Relaxed structures: Hg0.6875Cd0.0625Mg0.25S0.6875Te0.3125/ZnSe0.1875Te0.8125 on ZnTe(110)

Each layer is strained to the substrate's lattice, and an alloy is one quasirandom cell.

Bulk ZnSe0.1875Te0.8125, strained in its (110) plane (3 Se, 13 Te and 16 Zn atoms), relaxed in r2SCAN+rVV10:
32
Lattice="8.6083 0 0 0 12.174 0 0 0 8.415" pbc="T T T"
Zn 0.011 0.08 1.143
Se 2.117 4.574 1.096
Te 6.485 4.571 1.082
Zn 4.211 5.963 1.076
Zn 0.085 6.064 1.133
Te 2.123 10.663 1.083
Te 6.495 10.671 1.087
Zn 4.306 12.145 1.071
Se 0.027 1.557 3.144
Te 4.29 1.567 3.144
Zn 6.563 2.947 3.149
Zn 2.062 3.043 3.081
Se 0.011 7.583 3.128
Te 4.291 7.6 3.134
Zn 2.048 9.026 3.146
Zn 6.557 9.02 3.142
Zn 0.018 0.088 5.169
Te 2.116 4.584 5.237
Te 6.489 4.578 5.223
Zn 4.3 6.055 5.241
Zn 0.001 6.165 5.166
Te 2.116 10.653 5.221
Te 6.486 10.665 5.227
Zn 4.282 12.154 5.238
Te 0.02 1.563 7.375
Te 4.279 1.557 7.374
Zn 6.463 3.05 7.359
Te 0.011 7.597 7.381
Te 4.292 7.587 7.386
Zn 2.143 9.135 7.362
Zn 6.465 9.128 7.376
Zn 2.135 3.15 7.464

A superlattice of the two layers (2 Cd, 22 Hg, 8 Mg, 22 S, 6 Se, 36 Te and 32 Zn atoms), relaxed in r2SCAN:
128
Lattice="8.6083 0 0 0 12.174 0 0 0 33.7773" pbc="T T T"
Hg 0.128 12.084 0.949
S 6.413 4.48 1.091
Te 2.247 4.562 1.053
Hg 8.488 6.06 1.072
S 2.217 10.564 1.086
Te 6.38 10.612 1.055
Mg 4.073 12.145 1.239
Mg 4.562 6.098 1.274
Hg 6.435 2.623 3.019
Hg 2.078 2.775 3.148
S 0.014 1.287 3.17
S 0.044 7.547 3.24
S 4.31 7.547 3.215
Hg 2.148 9.019 3.218
S 4.234 1.273 3.27
Hg 6.514 8.956 3.302
S 2.174 4.295 5.242
Te 6.503 4.384 5.188
Hg 4.173 5.917 5.221
S 6.36 10.733 5.212
Hg 0.248 5.953 5.306
S 2.218 10.672 5.287
Mg 4.28 12.082 5.321
Hg 8.583 12.054 5.35
Hg 6.264 9.157 7.203
Cd 2.162 2.788 7.289
S 4.245 1.267 7.41
S 0.007 1.408 7.422
Mg 2.148 9.44 7.388
Hg 6.374 2.813 7.465
Te 4.098 7.484 7.512
Te 0.01 7.675 7.45
S 2.256 10.64 9.504
Hg 0.125 12.067 9.516
Mg 4.08 0.083 9.565
Te 2.22 4.417 9.585
S 6.398 4.36 9.578
Te 6.356 10.67 9.584
Hg 8.458 5.917 9.652
Mg 4.544 5.946 9.797
Hg 6.436 2.558 11.505
Hg 2.171 9.007 11.549
S 4.329 7.533 11.64
S 4.242 1.241 11.699
S 0.029 1.273 11.712
S 0.055 7.543 11.717
Hg 2.102 2.755 11.8
Hg 6.528 8.986 11.806
Te 6.503 4.353 13.63
S 2.23 10.681 13.63
Hg 4.217 5.936 13.665
S 2.202 4.314 13.832
Hg 0.213 5.919 13.763
S 6.372 10.683 13.786
Mg 4.301 12.065 13.761
Hg 8.579 12.019 13.888
Mg 2.128 9.381 15.645
S 4.239 1.321 15.845
Hg 6.4 2.801 15.947
Te 4.13 7.512 15.943
Hg 6.361 9.166 15.888
S 0.038 1.418 15.979
Cd 2.161 2.9 15.956
Te 0.069 7.596 15.961
Zn 4.271 0.146 17.87
Zn 0.023 0.257 17.998
Te 2.108 10.817 18.002
Se 2.085 4.588 18.08
Te 6.471 4.629 18.073
Zn 4.16 5.958 18.079
Zn 0.092 6.115 18.13
Te 6.483 10.886 18.079
Te 4.278 1.669 20.026
Se 0.009 1.662 20.071
Zn 2.043 3.115 20.077
Se 0.005 7.69 20.071
Te 4.291 7.7 20.052
Zn 2.048 9.143 20.051
Zn 6.554 9.14 20.057
Zn 6.548 3.045 20.153
Zn 4.284 0.083 22.124
Zn 0.014 0.183 22.078
Zn 0.004 6.278 22.12
Te 2.119 4.699 22.185
Te 6.486 4.694 22.2
Zn 4.301 6.175 22.182
Te 2.116 10.749 22.153
Te 6.483 10.762 22.158
Te 0.021 1.666 24.287
Te 4.288 1.652 24.283
Zn 6.464 3.16 24.335
Te 0.013 7.715 24.325
Te 4.294 7.701 24.33
Zn 6.465 9.24 24.311
Zn 2.147 9.254 24.321
Zn 2.145 3.235 24.386
Zn 4.323 0.088 26.415
Se 2.124 4.686 26.412
Zn 4.214 6.075 26.434
Te 6.506 10.785 26.424
Zn 0.02 0.195 26.471
Te 6.49 4.68 26.476
Zn 0.09 6.179 26.482
Te 2.136 10.779 26.466
Zn 2.084 3.16 28.379
Se 0.043 1.68 28.465
Te 4.304 1.679 28.497
Se 0.034 7.706 28.471
Te 4.305 7.717 28.493
Zn 6.571 9.131 28.47
Zn 6.572 3.065 28.558
Zn 2.071 9.165 28.561
Zn 0.03 0.21 30.478
Te 2.145 4.708 30.513
Zn 0.028 6.289 30.505
Te 6.509 10.791 30.527
Zn 4.319 0.097 30.595
Zn 4.33 6.178 30.604
Te 6.514 4.699 30.651
Te 2.138 10.779 30.67
Te 0.005 1.736 32.633
Zn 2.216 3.152 32.625
Zn 6.446 9.23 32.632
Te 0.031 7.801 32.662
Te 4.343 1.623 32.76
Te 4.317 7.697 32.755
Zn 6.442 3.272 32.879
Zn 2.211 9.314 32.897
